Relaxed structures: Pm-3m AuZn(100) on Ibam Ba2ZnBi2(010)

5 cells of AuZn(100) on 1 of Ba2ZnBi2(010), with [02-1] along [001]; the film is strained by +4.0% and +1.0% in the plane and −4.3% along its normal. The learned potential PET-MAD placed the film on the substrate, for up to three pairs of terminations. DFT then relaxed up to 6 Å on each side of the interface, with the rest of the substrate held and the rest of the film rigid, and the same atoms of each slab alone.

The interface (20 Au, 16 Ba, 16 Bi and 28 Zn atoms), relaxed in r2SCAN+rVV10:
80
Lattice="7.094 0 0 0 7.3039 0 0 0 51.84" pbc="T T F"
Ba 0.004 1.566 6.808
Ba 3.545 5.75 6.805
Bi 3.55 2.147 7.061
Bi 7.093 5.175 7.061
Zn 1.774 3.661 8.718
Zn 5.32 3.657 8.716
Bi 0.003 2.123 10.313
Bi 3.547 5.183 10.314
Ba 3.547 1.513 10.668
Ba 0 5.791 10.668
Ba 0 2.139 13.966
Ba 3.547 5.165 13.966
Bi 3.547 1.528 14.291
Bi 0 5.776 14.291
Zn 1.774 0 15.914
Zn 5.321 0 15.914
Bi 0 1.528 17.537
Bi 3.547 5.776 17.537
Ba 3.547 2.139 17.862
Ba 0 5.165 17.862
Ba 0 1.513 21.16
Ba 3.547 5.791 21.16
Bi 3.547 2.124 21.485
Bi 0 5.179 21.485
Zn 1.774 3.652 23.108
Zn 5.321 3.652 23.108
Bi 0 2.124 24.731
Bi 3.547 5.179 24.731
Ba 3.547 1.513 25.056
Ba 0 5.791 25.056
Ba 0.005 2.124 28.328
Ba 3.575 5.192 28.379
Bi 3.554 1.524 28.694
Bi 0.032 5.757 28.706
Zn 1.781 0.013 30.345
Zn 5.369 0.007 30.34
Bi 0.03 1.609 31.854
Bi 3.603 5.827 32.02
Ba 3.627 2.146 32.254
Ba 0.042 5.196 32.308
Au 6.496 1.064 34.554
Au 4.759 4.404 34.653
Au 3.712 7.075 34.652
Au 2.104 3.382 34.884
Au 1.043 6.02 35.154
Zn 4.372 2.104 35.85
Zn 6.886 3.569 35.852
Zn 1.693 1.071 35.95
Zn 5.794 6.405 36.248
Zn 3.035 5.135 36.579
Au 6.554 1.41 37.428
Au 3.676 0.141 37.569
Au 2.409 2.842 37.843
Au 5.177 4.196 37.767
Au 0.744 5.572 37.918
Zn 1.497 0.595 39.064
Zn 5.75 6.592 39.103
Zn 4.523 2.03 39.205
Zn 0.169 3.354 39.173
Zn 3.037 5.09 39.224
Au 6.555 1.334 40.739
Au 2.298 2.795 40.739
Au 5.136 4.256 40.739
Au 0.879 5.717 40.739
Au 3.717 7.177 40.739
Zn 1.588 0.606 42.17
Zn 4.425 2.067 42.17
Zn 0.169 3.528 42.17
Zn 3.006 4.989 42.17
Zn 5.844 6.449 42.17
Au 6.55 1.333 43.766
Au 2.294 2.793 43.766
Au 5.131 4.254 43.766
Au 0.875 5.715 43.766
Au 3.713 7.176 43.766
Zn 1.583 0.604 44.998
Zn 4.421 2.064 44.998
Zn 0.164 3.525 44.998
Zn 3.002 4.986 44.998
Zn 5.84 6.447 44.998

The slab of Ibam Ba2ZnBi2(010) alone (16 Ba, 16 Bi and 8 Zn atoms), relaxed in r2SCAN+rVV10:
40
Lattice="7.094 0 0 0 7.3039 0 0 0 40.32" pbc="T T F"
Ba 0.004 1.566 7.447
Ba 3.545 5.75 7.444
Bi 3.55 2.147 7.7
Bi 7.093 5.175 7.7
Zn 1.774 3.661 9.357
Zn 5.32 3.657 9.355
Bi 0.003 2.123 10.953
Bi 3.547 5.183 10.953
Ba 3.547 1.513 11.308
Ba 0 5.791 11.308
Ba 0 2.139 14.606
Ba 3.547 5.165 14.606
Bi 3.547 1.528 14.931
Bi 0 5.776 14.931
Zn 1.774 0 16.554
Zn 5.321 0 16.554
Bi 0 1.528 18.177
Bi 3.547 5.776 18.177
Ba 3.547 2.139 18.501
Ba 0 5.165 18.501
Ba 0 1.513 21.799
Ba 3.547 5.791 21.799
Bi 3.547 2.124 22.124
Bi 0 5.179 22.124
Zn 1.774 3.652 23.747
Zn 5.321 3.652 23.747
Bi 0 2.124 25.37
Bi 3.547 5.179 25.37
Ba 3.547 1.513 25.695
Ba 0 5.791 25.695
Ba 7.093 2.118 29.016
Ba 3.545 5.155 29.014
Bi 3.547 1.504 29.314
Bi 7.092 5.768 29.313
Zn 1.773 7.286 30.948
Zn 5.32 7.286 30.948
Bi 7.093 1.501 32.596
Bi 3.546 5.762 32.594
Ba 3.546 2.065 32.81
Ba -0.001 5.198 32.807

The strained slab of Pm-3m AuZn(100) alone (20 Au and 20 Zn atoms), relaxed in r2SCAN+rVV10:
40
Lattice="7.094 0 0 0 7.3039 0 0 0 24" pbc="T T F"
Au 6.425 0.975 6.942
Au 2.263 3.354 6.886
Au 4.935 4.416 6.854
Au 3.795 7.041 6.92
Au 0.975 5.904 7.091
Zn 1.698 0.967 8.02
Zn 4.34 2.116 8.039
Zn 7.076 3.423 8.036
Zn 5.837 6.314 8.518
Zn 3.037 5.122 8.615
Au 3.662 0.099 9.84
Au 6.538 1.39 9.813
Au 2.341 2.778 9.861
Au 5.212 4.072 9.857
Au 0.841 5.647 9.991
Zn 1.527 0.606 11.319
Zn 3.081 5.024 11.309
Zn 5.773 6.464 11.289
Zn 4.441 2.071 11.426
Zn 0.215 3.467 11.379
Au 6.562 1.332 12.902
Au 2.306 2.793 12.902
Au 5.143 4.254 12.902
Au 0.887 5.715 12.902
Au 3.724 7.176 12.902
Zn 1.595 0.604 14.334
Zn 4.433 2.065 14.334
Zn 0.176 3.526 14.334
Zn 3.014 4.987 14.334
Zn 5.852 6.447 14.334
Au 6.558 1.331 15.929
Au 2.301 2.792 15.929
Au 5.139 4.252 15.929
Au 0.882 5.713 15.929
Au 3.72 7.174 15.929
Zn 1.591 0.602 17.162
Zn 4.428 2.062 17.162
Zn 0.172 3.523 17.162
Zn 3.009 4.984 17.162
Zn 5.847 6.445 17.162

The interface (20 Au, 16 Ba, 16 Bi and 28 Zn atoms), relaxed in r2SCAN+rVV10:
80
Lattice="7.094 0 0 0 7.3039 0 0 0 51.84" pbc="T T F"
Ba 0.004 1.566 6.719
Ba 3.545 5.75 6.716
Bi 3.55 2.147 6.972
Bi 7.093 5.175 6.972
Zn 1.774 3.661 8.629
Zn 5.32 3.657 8.627
Bi 0.003 2.123 10.224
Bi 3.547 5.183 10.225
Ba 3.547 1.513 10.58
Ba 0 5.791 10.58
Ba 0 2.139 13.877
Ba 3.547 5.165 13.877
Bi 3.547 1.528 14.202
Bi 0 5.776 14.202
Zn 1.774 0 15.825
Zn 5.321 0 15.825
Bi 0 1.528 17.448
Bi 3.547 5.776 17.448
Ba 3.547 2.139 17.773
Ba 0 5.165 17.773
Ba 0 1.513 21.071
Ba 3.547 5.791 21.071
Bi 3.547 2.124 21.396
Bi 0 5.179 21.396
Zn 1.774 3.652 23.019
Zn 5.321 3.652 23.019
Bi 0 2.124 24.642
Bi 3.547 5.179 24.642
Ba 3.547 1.513 24.967
Ba 0 5.791 24.967
Ba 7.05 2.156 28.224
Ba 3.514 5.22 28.296
Bi 3.515 1.551 28.587
Bi 7.059 5.784 28.605
Zn 5.29 0.04 30.234
Zn 1.713 0.057 30.209
Bi 7.057 1.64 31.733
Bi 3.523 5.858 31.969
Ba 3.506 2.186 32.154
Ba 7.053 5.279 32.216
Zn 6.953 1.127 34.437
Zn 3.52 7.022 34.565
Zn 4.595 4.556 34.68
Zn 2.311 3.458 35.184
Zn 1.079 5.959 35.242
Au 4.567 2.011 35.338
Au 6.915 3.659 35.263
Au 5.792 6.638 35.955
Au 1.854 1.077 36.141
Au 3.185 5.435 36.669
Zn 6.65 1.78 37.292
Zn 5.558 4.497 37.522
Zn 4.01 0.504 37.633
Zn 2.608 3.109 37.804
Zn 0.949 6.121 37.829
Au 1.76 0.999 39.185
Au 4.803 2.506 39.165
Au 0.413 3.829 39.169
Au 6.005 6.909 39.179
Au 3.286 5.383 39.366
Zn 3.965 0.267 40.719
Zn 6.803 1.727 40.719
Zn 2.546 3.188 40.719
Zn 5.384 4.649 40.719
Zn 1.127 6.11 40.719
Au 1.836 0.998 42.189
Au 4.673 2.459 42.189
Au 0.417 3.92 42.189
Au 3.255 5.38 42.189
Au 6.092 6.841 42.189
Zn 3.957 0.262 43.819
Zn 6.795 1.723 43.819
Zn 2.538 3.184 43.819
Zn 5.376 4.645 43.819
Zn 1.12 6.105 43.819
Au 1.826 0.989 45.141
Au 4.663 2.45 45.141
Au 0.407 3.911 45.141
Au 3.245 5.372 45.141
Au 6.082 6.832 45.141

The strained slab of Pm-3m AuZn(100) alone (20 Au and 20 Zn atoms), relaxed in r2SCAN+rVV10:
40
Lattice="7.094 0 0 0 7.3039 0 0 0 25.6" pbc="T T F"
Zn 4.121 5.088 7.4
Zn 3.866 0.25 8.012
Au 6.491 4.303 8.075
Zn 1.167 6.144 8.197
Zn 6.54 1.764 8.287
Zn 1.768 3.544 8.256
Au 4.185 2.739 8.663
Au 1.755 1.146 9.318
Au 5.967 6.77 9.396
Au 3.155 5.489 9.785
Zn 5.538 4.371 10.549
Zn 3.994 0.564 10.789
Zn 6.736 1.669 10.93
Zn 2.55 3.176 10.905
Zn 0.981 6.166 10.985
Au 0.383 3.911 12.331
Au 1.851 1.018 12.428
Au 4.702 2.561 12.398
Au 5.972 6.798 12.431
Au 3.25 5.37 12.542
Zn 3.949 0.284 13.924
Zn 6.787 1.745 13.924
Zn 2.53 3.206 13.924
Zn 5.368 4.667 13.924
Zn 1.111 6.127 13.924
Au 1.82 1.016 15.393
Au 4.657 2.476 15.393
Au 0.401 3.937 15.393
Au 3.239 5.398 15.393
Au 6.076 6.859 15.393
Zn 3.941 0.28 17.023
Zn 6.779 1.741 17.023
Zn 2.522 3.201 17.023
Zn 5.36 4.662 17.023
Zn 1.103 6.123 17.023
Au 1.81 1.007 18.345
Au 4.647 2.468 18.345
Au 0.391 3.928 18.345
Au 3.228 5.389 18.345
Au 6.066 6.85 18.345
